Relaxed surfaces of LaSiRh2 (Cmcm)

Miller indices refer to the conventional cell with roughly a = 4.1 Å, b = 17.8 Å, c = 4.1 Å. A slab's termination, or an adsorbate's site, needn't be the most stable one. Unless it was free, the lattice is the bulk crystal's, which may come from another functional.

A (010) slab (2 La, 4 Rh and 2 Si atoms), relaxed in r2SCAN:
8
Lattice="4.0905 0 0 0 4.0959 0 0 0 22.8694" pbc="T T F"
Rh 1.023 0 7.947
La 3.068 2.048 8.603
Si 1.023 0 10.217
Rh 3.068 0 11.436
Rh 1.023 2.048 11.434
Si 3.068 2.048 12.652
La 1.023 0 14.266
Rh 3.068 2.048 14.923

A (010) slab with H2O added as an adsorbate (2 H, 8 La, 1 O, 16 Rh and 8 Si atoms), relaxed in r2SCAN with the first 20 atoms held:
35
Lattice="0 8.1918 0 -8.1811 -4.0959 0 0 0 22.8694" pbc="T T F"
Rh -7.158 0 6.697
Rh -3.068 0 6.697
Rh -7.158 4.096 6.697
Rh -3.068 4.096 6.697
La -5.113 -2.048 7.353
La -5.113 2.048 7.353
La -1.023 2.048 7.353
La -1.023 6.144 7.353
Si -7.158 0 8.967
Si -3.068 0 8.967
Si -7.158 4.096 8.967
Si -3.068 4.096 8.967
Rh -7.158 -2.048 10.184
Rh -5.113 0 10.186
Rh -1.023 0 10.186
Rh -7.158 2.048 10.184
Rh -3.068 2.048 10.184
Rh -5.113 4.096 10.186
Rh -1.023 4.096 10.186
Rh -3.068 6.144 10.184
Si -5.118 -2.05 11.404
Si -5.118 2.05 11.405
Si -1.018 2.044 11.392
Si -1.018 6.148 11.393
La -7.164 0.001 13.023
La -3.071 0.001 13.012
La -3.077 4.096 13.029
La -7.155 4.097 13.145
Rh -5.102 -2.025 13.674
Rh -5.101 2.027 13.674
Rh -1.064 2.092 13.659
Rh -1.067 6.098 13.66
O -7.433 4.092 15.796
H -8.01 -3.326 15.91
H -8.026 3.328 15.891

A (010) slab with H2O added as an adsorbate (2 H, 8 La, 1 O, 16 Rh and 8 Si atoms), relaxed in r2SCAN with the first 20 atoms held:
35
Lattice="0 8.1918 0 -8.1811 -4.0959 0 0 0 22.8694" pbc="T T F"
Rh -7.158 0 6.697
Rh -3.068 0 6.697
Rh -7.158 4.096 6.697
Rh -3.068 4.096 6.697
La -5.113 -2.048 7.353
La -5.113 2.048 7.353
La -1.023 2.048 7.353
La -1.023 6.144 7.353
Si -7.158 0 8.967
Si -3.068 0 8.967
Si -7.158 4.096 8.967
Si -3.068 4.096 8.967
Rh -7.158 -2.048 10.184
Rh -5.113 0 10.186
Rh -1.023 0 10.186
Rh -7.158 2.048 10.184
Rh -3.068 2.048 10.184
Rh -5.113 4.096 10.186
Rh -1.023 4.096 10.186
Rh -3.068 6.144 10.184
Si -5.106 -2.043 11.442
Si -5.109 2.046 11.404
Si -1.027 2.047 11.403
Si -1.029 6.142 11.404
La -7.171 4.093 12.943
La -7.159 -0.013 12.99
La -3.09 -0.027 13.036
La -3.075 4.105 12.996
Rh -1.015 2.044 13.675
Rh -5.12 2.056 13.675
Rh -1.021 6.141 13.677
Rh -5.167 -2.094 13.767
O -5.563 -2.417 16.034
H -6.519 -2.295 16.125
H -5.412 4.832 16.186

A (010) slab with NH3 added as an adsorbate (3 H, 8 La, 1 N, 16 Rh and 8 Si atoms), relaxed in r2SCAN with the first 20 atoms held:
36
Lattice="0 8.1918 0 -8.1811 -4.0959 0 0 0 22.8694" pbc="T T F"
Rh -7.158 0 6.697
Rh -3.068 0 6.697
Rh -7.158 4.096 6.697
Rh -3.068 4.096 6.697
La -5.113 -2.048 7.353
La -5.113 2.048 7.353
La -1.023 2.048 7.353
La -1.023 6.144 7.353
Si -7.158 0 8.967
Si -3.068 0 8.967
Si -7.158 4.096 8.967
Si -3.068 4.096 8.967
Rh -7.158 -2.048 10.184
Rh -5.113 0 10.186
Rh -1.023 0 10.186
Rh -7.158 2.048 10.184
Rh -3.068 2.048 10.184
Rh -5.113 4.096 10.186
Rh -1.023 4.096 10.186
Rh -3.068 6.144 10.184
Si -5.112 -2.048 11.404
Si -5.117 2.048 11.404
Si -1.021 2.048 11.437
Si -1.022 6.144 11.405
La -7.172 -0.022 13
La -3.061 0.017 12.991
La -7.172 4.118 13
La -3.061 4.078 12.991
Rh -5.103 -2.048 13.675
Rh -5.131 2.048 13.674
Rh -1.021 6.144 13.675
Rh -1.052 2.048 13.811
N -1.195 2.048 16.015
H -2.169 2.048 16.299
H -0.756 1.227 16.418
H -0.756 2.869 16.418

A (010) slab with NH3 added as an adsorbate (3 H, 8 La, 1 N, 16 Rh and 8 Si atoms), relaxed in r2SCAN with the first 20 atoms held:
36
Lattice="0 8.1918 0 -8.1811 -4.0959 0 0 0 22.8694" pbc="T T F"
Rh -7.158 0 6.697
Rh -3.068 0 6.697
Rh -7.158 4.096 6.697
Rh -3.068 4.096 6.697
La -5.113 -2.048 7.353
La -5.113 2.048 7.353
La -1.023 2.048 7.353
La -1.023 6.144 7.353
Si -7.158 0 8.967
Si -3.068 0 8.967
Si -7.158 4.096 8.967
Si -3.068 4.096 8.967
Rh -7.158 -2.048 10.184
Rh -5.113 0 10.186
Rh -1.023 0 10.186
Rh -7.158 2.048 10.184
Rh -3.068 2.048 10.184
Rh -5.113 4.096 10.186
Rh -1.023 4.096 10.186
Rh -3.068 6.144 10.184
Si -5.108 -2.051 11.398
Si -5.107 2.052 11.4
Si -1.028 2.052 11.4
Si -1.028 6.14 11.398
La -7.157 0.007 13.015
La -3.068 0.004 13.018
La -7.16 4.103 13.015
La -3.068 4.106 13.2
Rh -5.142 -2.005 13.666
Rh -5.141 2.022 13.669
Rh -0.994 2.022 13.669
Rh -0.993 6.187 13.666
N -3.068 4.075 15.916
H -3.068 3.112 16.234
H -3.889 4.532 16.301
H -2.247 4.532 16.301
